Relaxed structures from a DFT study of an adlayer of RuCp on Ru(10-15)

They can include metastable forms and reference structures, such as a clean host or a free molecule. Learned potentials proposed many of the starting structures, and made any amorphous part.

A slab (C10H10Ru102), relaxed in rev-vdW-DF2 with the first 50 atoms held:
122
Lattice="14.2115 0 0 -6.4626 11.9131 0 0 0 27.5" pbc="T T F"
Ru 7.378 0.919 6
Ru 6.086 3.301 6
Ru 4.793 5.684 6
Ru 3.501 8.067 6
Ru 2.208 10.449 6
Ru 0.273 0.148 6.134
Ru -1.02 2.53 6.134
Ru -2.312 4.913 6.134
Ru -3.605 7.296 6.134
Ru -4.897 9.678 6.134
Ru 4.793 1.058 6.803
Ru 3.501 3.441 6.803
Ru 2.208 5.824 6.803
Ru 0.916 8.206 6.803
Ru -0.377 10.589 6.803
Ru 11.899 0.287 6.937
Ru 10.607 2.67 6.937
Ru 9.314 5.053 6.937
Ru 8.022 7.435 6.937
Ru 6.729 9.818 6.937
Ru 2.208 1.198 7.607
Ru 0.916 3.581 7.607
Ru -0.377 5.963 7.607
Ru -1.669 8.346 7.607
Ru -2.962 10.729 7.607
Ru 9.314 0.427 7.741
Ru 8.022 2.81 7.741
Ru 6.729 5.192 7.741
Ru 5.437 7.575 7.741
Ru 4.144 9.957 7.741
Ru -0.377 1.338 8.41
Ru -1.669 3.72 8.41
Ru -2.962 6.103 8.41
Ru -4.254 8.485 8.41
Ru -5.547 10.868 8.41
Ru 6.729 0.567 8.544
Ru 5.437 2.949 8.544
Ru 4.144 5.332 8.544
Ru 2.852 7.714 8.544
Ru 1.559 10.097 8.544
Ru 11.25 1.477 9.214
Ru 9.957 3.86 9.214
Ru 8.665 6.242 9.214
Ru 7.372 8.625 9.214
Ru 6.08 11.008 9.214
Ru 4.144 0.706 9.348
Ru 2.852 3.089 9.348
Ru 1.559 5.471 9.348
Ru 0.267 7.854 9.348
Ru -1.026 10.237 9.348
Ru 8.672 1.62 10.018
Ru 7.369 4.006 10.009
Ru 6.087 6.387 10.013
Ru 4.8 8.771 10.009
Ru 3.493 11.14 10.021
Ru 1.57 0.852 10.116
Ru 0.276 3.23 10.121
Ru -1.017 5.61 10.124
Ru -2.314 7.997 10.114
Ru -3.605 10.381 10.122
Ru 6.083 1.755 10.8
Ru 4.78 4.144 10.803
Ru 3.497 6.528 10.798
Ru 2.196 8.89 10.814
Ru 0.897 11.292 10.814
Ru 13.174 0.988 10.943
Ru 11.882 3.361 10.929
Ru 10.591 5.739 10.94
Ru 9.292 8.115 10.932
Ru 7.993 10.514 10.937
Ru 0.882 6.638 11.645
Ru -0.379 9.052 11.618
Ru -1.707 11.421 11.64
Ru 10.611 1.072 11.747
Ru 3.477 1.882 11.652
Ru 9.274 3.544 11.748
Ru 2.176 4.271 11.652
Ru 5.413 10.645 11.738
Ru 7.996 5.879 11.75
Ru 6.705 8.263 11.754
Ru 0.913 2.016 12.335
Ru -0.435 4.399 12.338
Ru -4.305 11.549 12.336
Ru -1.689 6.774 12.367
Ru -3.041 9.197 12.376
Ru 7.986 1.267 12.524
Ru 6.655 3.631 12.481
Ru 5.385 6.005 12.479
Ru 4.123 8.397 12.472
Ru 2.785 10.744 12.493
Ru 12.545 2.188 13.096
Ru 11.27 4.558 13.094
Ru 9.982 6.951 13.096
Ru 8.702 9.351 13.079
Ru 7.425 11.749 13.09
Ru 5.49 1.425 13.231
Ru 4.176 3.81 13.238
Ru 2.891 6.206 13.23
Ru 1.57 8.561 13.256
Ru 0.292 10.946 13.257
Ru 10.029 2.348 13.921
Ru -1.047 8.731 14.045
H 7.887 1.156 15.614
C 8.826 1.696 15.705
H 8.16 3.847 15.693
H 10.358 0.045 15.779
C 10.129 1.107 15.802
C 8.967 3.121 15.756
H -0.886 6.377 15.839
H -3.26 7.698 15.779
C -2.274 8.152 15.839
H -2.744 10.354 15.846
C 11.078 2.171 15.909
C 10.36 3.416 15.884
C -1.024 7.454 15.882
C -2.005 9.558 15.882
H 12.154 2.059 16.038
H 10.796 4.407 15.995
C 0.021 8.428 15.995
C -0.586 9.729 15.995
H 1.085 8.216 16.097
H -0.062 10.678 16.104

A slab (C15H15Ru103), relaxed in rev-vdW-DF2 with the first 50 atoms held:
133
Lattice="14.2115 0 0 -6.4626 11.9131 0 0 0 27.5" pbc="T T F"
Ru 7.378 0.919 6
Ru 6.086 3.301 6
Ru 4.793 5.684 6
Ru 3.501 8.067 6
Ru 2.208 10.449 6
Ru 0.273 0.148 6.134
Ru -1.02 2.53 6.134
Ru -2.312 4.913 6.134
Ru -3.605 7.296 6.134
Ru -4.897 9.678 6.134
Ru 4.793 1.058 6.803
Ru 3.501 3.441 6.803
Ru 2.208 5.824 6.803
Ru 0.916 8.206 6.803
Ru -0.377 10.589 6.803
Ru 11.899 0.287 6.937
Ru 10.607 2.67 6.937
Ru 9.314 5.053 6.937
Ru 8.022 7.435 6.937
Ru 6.729 9.818 6.937
Ru 2.208 1.198 7.607
Ru 0.916 3.581 7.607
Ru -0.377 5.963 7.607
Ru -1.669 8.346 7.607
Ru -2.962 10.729 7.607
Ru 9.314 0.427 7.741
Ru 8.022 2.81 7.741
Ru 6.729 5.192 7.741
Ru 5.437 7.575 7.741
Ru 4.144 9.957 7.741
Ru -0.377 1.338 8.41
Ru -1.669 3.72 8.41
Ru -2.962 6.103 8.41
Ru -4.254 8.485 8.41
Ru -5.547 10.868 8.41
Ru 6.729 0.567 8.544
Ru 5.437 2.949 8.544
Ru 4.144 5.332 8.544
Ru 2.852 7.714 8.544
Ru 1.559 10.097 8.544
Ru 11.25 1.477 9.214
Ru 9.957 3.86 9.214
Ru 8.665 6.242 9.214
Ru 7.372 8.625 9.214
Ru 6.08 11.008 9.214
Ru 4.144 0.706 9.348
Ru 2.852 3.089 9.348
Ru 1.559 5.471 9.348
Ru 0.267 7.854 9.348
Ru -1.026 10.237 9.348
Ru 8.67 1.62 10.018
Ru 7.369 4.004 10.008
Ru 6.082 6.379 10.007
Ru 4.794 8.768 10.015
Ru 3.489 11.146 10.026
Ru 1.567 0.85 10.123
Ru 0.276 3.231 10.123
Ru -1.018 5.607 10.125
Ru -2.308 7.997 10.114
Ru -3.608 10.385 10.126
Ru 6.085 1.754 10.796
Ru 4.782 4.138 10.803
Ru 3.495 6.529 10.797
Ru 2.2 8.889 10.819
Ru 0.896 11.296 10.82
Ru 11.887 3.356 10.935
Ru 10.587 5.747 10.944
Ru 9.295 8.124 10.942
Ru 8 10.516 10.934
Ru 13.18 0.982 10.952
Ru 0.882 6.639 11.641
Ru -0.374 9.051 11.622
Ru -1.709 11.42 11.642
Ru 3.473 1.876 11.654
Ru 9.278 3.551 11.742
Ru 2.173 4.271 11.655
Ru 7.995 5.878 11.741
Ru 5.395 10.68 11.745
Ru 10.599 1.081 11.752
Ru 6.738 8.226 11.752
Ru 0.933 2.05 12.335
Ru -0.433 4.388 12.341
Ru -4.318 11.541 12.343
Ru -1.692 6.772 12.368
Ru -2.999 9.191 12.364
Ru 7.989 1.264 12.532
Ru 6.653 3.635 12.48
Ru 5.382 5.983 12.48
Ru 4.128 8.39 12.52
Ru 2.776 10.76 12.5
Ru 12.556 2.167 13.104
Ru 11.279 4.567 13.097
Ru 9.998 6.98 13.098
Ru 8.678 9.342 13.093
Ru 7.372 11.718 13.104
Ru 5.488 1.423 13.23
Ru 4.171 3.806 13.24
Ru 2.887 6.206 13.227
Ru 1.574 8.56 13.262
Ru 0.286 10.947 13.264
Ru 10.033 2.335 13.924
Ru 6.15 9.513 13.931
Ru -1.027 8.71 14.057
H 8.206 4.255 15.295
C 8.96 3.509 15.535
H 4.378 7.696 15.528
H 10.86 4.723 15.631
H 7.036 7.215 15.633
H 7.762 1.623 15.73
C 10.369 3.745 15.651
C 6.558 8.186 15.729
C 5.156 8.443 15.66
C 8.73 2.116 15.756
H -3.181 7.55 15.779
C -2.224 8.064 15.847
C 4.95 9.855 15.804
H -2.822 10.236 15.848
H 3.983 10.349 15.764
C 11.007 2.488 15.947
H -0.731 6.373 15.852
C -0.934 7.44 15.893
C 7.222 9.441 15.918
C -2.039 9.483 15.892
C 9.991 1.487 16.016
C 0.048 8.477 16.011
H 8.293 9.585 16.048
C -0.634 9.739 16.01
C 6.225 10.474 15.975
H 12.069 2.346 16.136
H 1.123 8.329 16.116
H -0.17 10.719 16.113
H 6.411 11.533 16.14
H 10.145 0.436 16.235

A slab (C15H15Ru103), relaxed in rev-vdW-DF2 with the first 50 atoms held:
133
Lattice="14.2115 0 0 -6.4626 11.9131 0 0 0 27.5" pbc="T T F"
Ru 7.378 0.919 6
Ru 6.086 3.301 6
Ru 4.793 5.684 6
Ru 3.501 8.067 6
Ru 2.208 10.449 6
Ru 0.273 0.148 6.134
Ru -1.02 2.53 6.134
Ru -2.312 4.913 6.134
Ru -3.605 7.296 6.134
Ru -4.897 9.678 6.134
Ru 4.793 1.058 6.803
Ru 3.501 3.441 6.803
Ru 2.208 5.824 6.803
Ru 0.916 8.206 6.803
Ru -0.377 10.589 6.803
Ru 11.899 0.287 6.937
Ru 10.607 2.67 6.937
Ru 9.314 5.053 6.937
Ru 8.022 7.435 6.937
Ru 6.729 9.818 6.937
Ru 2.208 1.198 7.607
Ru 0.916 3.581 7.607
Ru -0.377 5.963 7.607
Ru -1.669 8.346 7.607
Ru -2.962 10.729 7.607
Ru 9.314 0.427 7.741
Ru 8.022 2.81 7.741
Ru 6.729 5.192 7.741
Ru 5.437 7.575 7.741
Ru 4.144 9.957 7.741
Ru -0.377 1.338 8.41
Ru -1.669 3.72 8.41
Ru -2.962 6.103 8.41
Ru -4.254 8.485 8.41
Ru -5.547 10.868 8.41
Ru 6.729 0.567 8.544
Ru 5.437 2.949 8.544
Ru 4.144 5.332 8.544
Ru 2.852 7.714 8.544
Ru 1.559 10.097 8.544
Ru 11.25 1.477 9.214
Ru 9.957 3.86 9.214
Ru 8.665 6.242 9.214
Ru 7.372 8.625 9.214
Ru 6.08 11.008 9.214
Ru 4.144 0.706 9.348
Ru 2.852 3.089 9.348
Ru 1.559 5.471 9.348
Ru 0.267 7.854 9.348
Ru -1.026 10.237 9.348
Ru 8.671 1.619 10.012
Ru 7.373 4.002 10.014
Ru 6.08 6.383 10.009
Ru 4.794 8.764 10.005
Ru 3.492 11.143 10.028
Ru 1.561 0.854 10.123
Ru 0.279 3.227 10.123
Ru -1.022 5.617 10.132
Ru -2.316 7.991 10.122
Ru -3.598 10.385 10.125
Ru 6.078 1.764 10.81
Ru 4.788 4.137 10.799
Ru 3.494 6.524 10.804
Ru 2.196 8.899 10.809
Ru 0.907 11.285 10.817
Ru 13.175 0.989 10.935
Ru 11.884 3.358 10.95
Ru 10.592 5.742 10.936
Ru 9.294 8.121 10.94
Ru 8.002 10.509 10.944
Ru 3.471 1.879 11.648
Ru 0.882 6.639 11.642
Ru -0.379 9.049 11.613
Ru -1.698 11.427 11.639
Ru 10.563 1.146 11.748
Ru 9.313 3.467 11.744
Ru 2.175 4.267 11.654
Ru 6.701 8.258 11.736
Ru 5.456 10.602 11.738
Ru 7.98 5.916 11.759
Ru 0.855 2.017 12.345
Ru -0.37 4.426 12.336
Ru -4.276 11.545 12.338
Ru -1.709 6.73 12.398
Ru -3.03 9.223 12.384
Ru 7.975 1.253 12.484
Ru 6.678 3.623 12.53
Ru 5.362 6.017 12.482
Ru 4.12 8.365 12.472
Ru 2.781 10.763 12.555
Ru 12.537 2.187 13.106
Ru 11.263 4.558 13.099
Ru 9.926 6.932 13.108
Ru 8.735 9.356 13.086
Ru 7.386 11.724 13.101
Ru 5.473 1.431 13.241
Ru 4.178 3.801 13.232
Ru 2.885 6.198 13.24
Ru 1.568 8.561 13.249
Ru 0.296 10.939 13.258
Ru 8.744 4.715 13.944
Ru 4.825 11.874 13.914
Ru -1.057 8.743 14.036
H 5.519 9.307 15.284
C 5.243 10.331 15.525
H 7.707 2.458 15.598
H 6.241 4.726 15.59
H 3.006 10.239 15.637
C 8.102 3.464 15.72
C 7.32 4.67 15.709
C 3.916 10.828 15.701
C 6.148 11.431 15.686
H 7.24 11.368 15.696
H -3.35 7.946 15.763
C -2.329 8.308 15.836
C -1.947 9.687 15.849
H -2.62 10.539 15.787
C 9.468 3.825 15.903
C 8.201 5.775 15.887
H -1.086 6.426 15.888
H 7.912 6.822 15.931
C -1.14 7.511 15.908
C 10.453 0.319 15.978
C 11.833 0.695 15.968
H 10.314 3.148 15.962
C 9.533 5.254 15.989
C -0.021 8.399 16.005
C -0.519 9.746 15.967
H 1.021 8.1 16.112
H 0.076 10.654 16.062
H 9.605 0.971 16.164
H 12.241 1.68 16.186
H 10.438 5.829 16.168

A slab (C15H15Ru103), relaxed in rev-vdW-DF2 with the first 50 atoms held:
133
Lattice="14.2115 0 0 -6.4626 11.9131 0 0 0 27.5" pbc="T T F"
Ru 7.378 0.919 6
Ru 6.086 3.301 6
Ru 4.793 5.684 6
Ru 3.501 8.067 6
Ru 2.208 10.449 6
Ru 0.273 0.148 6.134
Ru -1.02 2.53 6.134
Ru -2.312 4.913 6.134
Ru -3.605 7.296 6.134
Ru -4.897 9.678 6.134
Ru 4.793 1.058 6.803
Ru 3.501 3.441 6.803
Ru 2.208 5.824 6.803
Ru 0.916 8.206 6.803
Ru -0.377 10.589 6.803
Ru 11.899 0.287 6.937
Ru 10.607 2.67 6.937
Ru 9.314 5.053 6.937
Ru 8.022 7.435 6.937
Ru 6.729 9.818 6.937
Ru 2.208 1.198 7.607
Ru 0.916 3.581 7.607
Ru -0.377 5.963 7.607
Ru -1.669 8.346 7.607
Ru -2.962 10.729 7.607
Ru 9.314 0.427 7.741
Ru 8.022 2.81 7.741
Ru 6.729 5.192 7.741
Ru 5.437 7.575 7.741
Ru 4.144 9.957 7.741
Ru -0.377 1.338 8.41
Ru -1.669 3.72 8.41
Ru -2.962 6.103 8.41
Ru -4.254 8.485 8.41
Ru -5.547 10.868 8.41
Ru 6.729 0.567 8.544
Ru 5.437 2.949 8.544
Ru 4.144 5.332 8.544
Ru 2.852 7.714 8.544
Ru 1.559 10.097 8.544
Ru 11.25 1.477 9.214
Ru 9.957 3.86 9.214
Ru 8.665 6.242 9.214
Ru 7.372 8.625 9.214
Ru 6.08 11.008 9.214
Ru 4.144 0.706 9.348
Ru 2.852 3.089 9.348
Ru 1.559 5.471 9.348
Ru 0.267 7.854 9.348
Ru -1.026 10.237 9.348
Ru 8.66 1.613 10.026
Ru 7.378 4.004 10.016
Ru 6.077 6.386 10.007
Ru 4.79 8.76 10.008
Ru 3.5 11.15 10.018
Ru 1.559 0.853 10.125
Ru 0.275 3.235 10.123
Ru -1.018 5.614 10.123
Ru -2.308 7.99 10.125
Ru -3.603 10.383 10.115
Ru 6.064 1.765 10.82
Ru 4.792 4.137 10.797
Ru 3.489 6.521 10.803
Ru 2.202 8.912 10.797
Ru 0.909 11.273 10.82
Ru 13.172 0.987 10.936
Ru 10.592 5.738 10.934
Ru 9.295 8.127 10.944
Ru 8.004 10.505 10.943
Ru 11.889 3.362 10.952
Ru 3.46 1.886 11.642
Ru -0.407 9.021 11.641
Ru -1.665 11.432 11.622
Ru 9.311 3.463 11.745
Ru 2.18 4.259 11.654
Ru 7.985 5.927 11.75
Ru 0.881 6.654 11.655
Ru 6.702 8.261 11.74
Ru 5.452 10.605 11.743
Ru 10.563 1.147 11.751
Ru 0.854 2.016 12.342
Ru -0.36 4.433 12.335
Ru -1.73 6.773 12.343
Ru -2.979 9.159 12.363
Ru -4.299 11.572 12.37
Ru 7.948 1.226 12.501
Ru 6.699 3.654 12.519
Ru 5.362 6.018 12.48
Ru 4.088 8.364 12.48
Ru 2.826 10.773 12.535
Ru 12.54 2.196 13.105
Ru 11.259 4.556 13.102
Ru 9.976 6.946 13.094
Ru 8.72 9.339 13.098
Ru 7.395 11.731 13.098
Ru 4.194 3.801 13.228
Ru 2.88 6.187 13.24
Ru 1.6 8.587 13.229
Ru 5.454 1.416 13.263
Ru 0.283 10.946 13.263
Ru 8.744 4.737 13.93
Ru 4.834 11.903 13.921
Ru -2.323 11.097 14.056
H 5.513 9.319 15.25
H 6.279 4.165 15.535
C 5.288 10.352 15.507
H 7.332 11.312 15.577
C 6.241 11.419 15.611
H 8.328 2.427 15.724
C 7.326 4.431 15.663
C 7.848 5.757 15.749
H 7.274 6.677 15.673
H 3.059 10.34 15.75
C 8.418 3.508 15.785
H -2.033 8.72 15.796
H -4.463 9.922 15.787
C 3.992 10.896 15.762
H 2.391 0.696 15.909
C 11.985 0.712 15.938
C 9.265 5.655 15.926
C -2.22 9.789 15.864
C -3.502 10.429 15.85
C -3.299 11.845 15.922
C 4.574 0.166 16.023
C 10.598 0.382 16.034
C 9.618 4.263 15.958
C -1.222 10.809 15.99
H 5.053 1.138 16.138
H 12.434 1.684 16.131
H 10.617 3.86 16.111
H 9.954 6.487 16.063
H -0.148 10.645 16.078
H 9.796 1.069 16.284

A slab (C15H15Ru103), relaxed in rev-vdW-DF2 with the first 50 atoms held:
133
Lattice="14.2115 0 0 -6.4626 11.9131 0 0 0 27.5" pbc="T T F"
Ru 7.378 0.919 6
Ru 6.086 3.301 6
Ru 4.793 5.684 6
Ru 3.501 8.067 6
Ru 2.208 10.449 6
Ru 0.273 0.148 6.134
Ru -1.02 2.53 6.134
Ru -2.312 4.913 6.134
Ru -3.605 7.296 6.134
Ru -4.897 9.678 6.134
Ru 4.793 1.058 6.803
Ru 3.501 3.441 6.803
Ru 2.208 5.824 6.803
Ru 0.916 8.206 6.803
Ru -0.377 10.589 6.803
Ru 11.899 0.287 6.937
Ru 10.607 2.67 6.937
Ru 9.314 5.053 6.937
Ru 8.022 7.435 6.937
Ru 6.729 9.818 6.937
Ru 2.208 1.198 7.607
Ru 0.916 3.581 7.607
Ru -0.377 5.963 7.607
Ru -1.669 8.346 7.607
Ru -2.962 10.729 7.607
Ru 9.314 0.427 7.741
Ru 8.022 2.81 7.741
Ru 6.729 5.192 7.741
Ru 5.437 7.575 7.741
Ru 4.144 9.957 7.741
Ru -0.377 1.338 8.41
Ru -1.669 3.72 8.41
Ru -2.962 6.103 8.41
Ru -4.254 8.485 8.41
Ru -5.547 10.868 8.41
Ru 6.729 0.567 8.544
Ru 5.437 2.949 8.544
Ru 4.144 5.332 8.544
Ru 2.852 7.714 8.544
Ru 1.559 10.097 8.544
Ru 11.25 1.477 9.214
Ru 9.957 3.86 9.214
Ru 8.665 6.242 9.214
Ru 7.372 8.625 9.214
Ru 6.08 11.008 9.214
Ru 4.144 0.706 9.348
Ru 2.852 3.089 9.348
Ru 1.559 5.471 9.348
Ru 0.267 7.854 9.348
Ru -1.026 10.237 9.348
Ru 8.664 1.616 10.013
Ru 7.377 4.005 10.018
Ru 6.071 6.381 10.018
Ru 4.796 8.765 10.005
Ru 3.497 11.148 10.015
Ru 1.567 0.85 10.131
Ru 0.27 3.227 10.121
Ru -1.021 5.619 10.125
Ru -2.312 7.996 10.121
Ru -3.594 10.379 10.118
Ru 6.077 1.767 10.805
Ru 4.783 4.128 10.811
Ru 3.482 6.522 10.816
Ru 2.206 8.908 10.801
Ru 0.91 11.279 10.807
Ru 13.169 0.986 10.934
Ru 11.882 3.361 10.946
Ru 10.592 5.739 10.935
Ru 9.3 8.129 10.947
Ru 8.002 10.508 10.945
Ru 3.471 1.874 11.639
Ru 2.204 4.277 11.619
Ru 0.874 6.658 11.645
Ru -0.406 9.028 11.648
Ru 7.984 5.936 11.74
Ru 6.703 8.258 11.732
Ru 5.443 10.609 11.749
Ru -1.691 11.423 11.652
Ru 10.564 1.147 11.751
Ru 9.308 3.464 11.754
Ru -1.725 6.765 12.341
Ru -2.991 9.193 12.337
Ru -4.266 11.541 12.336
Ru 0.873 1.968 12.391
Ru -0.404 4.448 12.374
Ru 7.951 1.232 12.488
Ru 6.709 3.618 12.531
Ru 5.352 6.01 12.491
Ru 4.113 8.388 12.476
Ru 2.799 10.77 12.531
Ru 12.518 2.175 13.112
Ru 11.263 4.56 13.101
Ru 9.974 6.952 13.1
Ru 8.736 9.373 13.093
Ru 7.379 11.717 13.093
Ru 5.473 1.445 13.238
Ru 1.605 8.57 13.231
Ru 0.302 10.946 13.241
Ru 4.158 3.801 13.254
Ru 2.868 6.178 13.259
Ru 8.729 4.737 13.924
Ru 4.857 11.862 13.938
Ru 1.554 3.939 14.046
H 6.842 6.549 15.35
H 3.187 9.947 15.534
C 7.616 5.817 15.569
H 9.029 0.646 15.7
H 6.476 3.884 15.677
C 7.426 4.409 15.733
C 9.015 6.089 15.709
H 9.479 7.079 15.712
H 5.876 9.69 15.735
C 3.9 10.757 15.669
C 10.034 0.237 15.772
H 1.825 1.592 15.834
H -0.604 2.806 15.764
C 0.359 3.306 15.841
H -0.207 5.487 15.849
C 5.314 10.62 15.784
C 1.639 2.662 15.881
C 0.565 4.722 15.89
C 12.328 0.018 15.956
C 11.246 0.964 15.966
C 2.637 3.683 15.999
C 8.702 3.807 15.982
C 9.686 4.842 15.963
C 1.975 4.956 16.001
H 13.38 0.248 16.111
H 11.329 2.038 16.116
H 3.709 3.517 16.1
H 2.456 5.928 16.106
H 8.883 2.751 16.157
H 10.751 4.725 16.158

A slab (C20H20Ru104), relaxed in rev-vdW-DF2 with the first 50 atoms held:
144
Lattice="14.2115 0 0 -6.4626 11.9131 0 0 0 27.5" pbc="T T F"
Ru 7.378 0.919 6
Ru 6.086 3.301 6
Ru 4.793 5.684 6
Ru 3.501 8.067 6
Ru 2.208 10.449 6
Ru 0.273 0.148 6.134
Ru -1.02 2.53 6.134
Ru -2.312 4.913 6.134
Ru -3.605 7.296 6.134
Ru -4.897 9.678 6.134
Ru 4.793 1.058 6.803
Ru 3.501 3.441 6.803
Ru 2.208 5.824 6.803
Ru 0.916 8.206 6.803
Ru -0.377 10.589 6.803
Ru 11.899 0.287 6.937
Ru 10.607 2.67 6.937
Ru 9.314 5.053 6.937
Ru 8.022 7.435 6.937
Ru 6.729 9.818 6.937
Ru 2.208 1.198 7.607
Ru 0.916 3.581 7.607
Ru -0.377 5.963 7.607
Ru -1.669 8.346 7.607
Ru -2.962 10.729 7.607
Ru 9.314 0.427 7.741
Ru 8.022 2.81 7.741
Ru 6.729 5.192 7.741
Ru 5.437 7.575 7.741
Ru 4.144 9.957 7.741
Ru -0.377 1.338 8.41
Ru -1.669 3.72 8.41
Ru -2.962 6.103 8.41
Ru -4.254 8.485 8.41
Ru -5.547 10.868 8.41
Ru 6.729 0.567 8.544
Ru 5.437 2.949 8.544
Ru 4.144 5.332 8.544
Ru 2.852 7.714 8.544
Ru 1.559 10.097 8.544
Ru 11.25 1.477 9.214
Ru 9.957 3.86 9.214
Ru 8.665 6.242 9.214
Ru 7.372 8.625 9.214
Ru 6.08 11.008 9.214
Ru 4.144 0.706 9.348
Ru 2.852 3.089 9.348
Ru 1.559 5.471 9.348
Ru 0.267 7.854 9.348
Ru -1.026 10.237 9.348
Ru 8.67 1.62 10.016
Ru 7.366 3.994 10.026
Ru 6.088 6.388 10.013
Ru 4.78 8.765 10.019
Ru 3.505 11.145 10.003
Ru 1.567 0.85 10.117
Ru 0.269 3.235 10.141
Ru -1.023 5.614 10.124
Ru -2.314 7.999 10.128
Ru -3.603 10.375 10.126
Ru 6.076 1.742 10.817
Ru 4.773 4.151 10.816
Ru 3.494 6.509 10.808
Ru 2.19 8.906 10.812
Ru 0.917 11.295 10.796
Ru 13.172 0.975 10.942
Ru 11.878 3.369 10.934
Ru 10.592 5.741 10.943
Ru 9.296 8.12 10.93
Ru 8.004 10.511 10.941
Ru 3.502 1.901 11.626
Ru 2.164 4.257 11.631
Ru 0.91 6.659 11.626
Ru -0.418 9.043 11.645
Ru -1.697 11.4 11.638
Ru 10.619 1.079 11.75
Ru 5.41 10.642 11.743
Ru 9.267 3.524 11.754
Ru 8.01 5.848 11.754
Ru 6.691 8.301 11.752
Ru -3.027 9.148 12.344
Ru 0.875 2.037 12.382
Ru -0.424 4.368 12.398
Ru -1.687 6.826 12.367
Ru -4.271 11.546 12.359
Ru 8.001 1.246 12.525
Ru 6.644 3.609 12.503
Ru 5.444 6.039 12.506
Ru 4.057 8.388 12.494
Ru 2.822 10.773 12.476
Ru 12.559 2.201 13.093
Ru 11.219 4.558 13.11
Ru 9.963 6.942 13.096
Ru 8.682 9.328 13.091
Ru 7.419 11.724 13.099
Ru 2.864 6.151 13.246
Ru 0.32 10.962 13.221
Ru 5.454 1.408 13.259
Ru 4.145 3.813 13.259
Ru 1.574 8.569 13.255
Ru 10.025 2.351 13.942
Ru 7.463 7.138 13.953
Ru 2.878 1.539 14.068
Ru 0.268 6.407 14.075
H 4.027 11.702 15.403
H 4.9 7.057 15.491
C 10.257 0.832 15.608
H 8.014 0.86 15.579
H -2.283 6.292 15.634
H -3.144 10.982 15.623
C 8.949 1.403 15.688
H 6.539 4.929 15.712
C 5.973 7.1 15.66
H 6.386 9.306 15.724
H 0.836 0.146 15.759
C 3.084 0.119 15.775
C 1.773 0.693 15.839
C 11.206 1.882 15.815
C 6.848 5.969 15.786
C -1.208 6.337 15.793
C 6.755 8.285 15.786
H -0.815 8.551 15.802
H 12.288 1.757 15.87
C 9.084 2.806 15.941
H -0.611 4.177 15.853
C -0.321 5.223 15.913
C -0.433 7.536 15.869
H 5.119 1.06 16.012
C 4.036 1.177 15.953
C 1.912 2.107 16.011
C 10.48 3.104 16.019
C 8.172 6.455 16
C 8.118 7.888 15.985
C 3.31 2.406 16.093
H 1.1 2.823 16.077
H 8.268 3.513 16.054
C 1.007 5.726 16.085
C 0.938 7.159 16.069
H 8.962 8.556 16.14
H 10.92 4.072 16.249
H 1.907 5.133 16.221
H 9.061 5.85 16.157
H 1.773 7.841 16.217
H 3.751 3.388 16.256
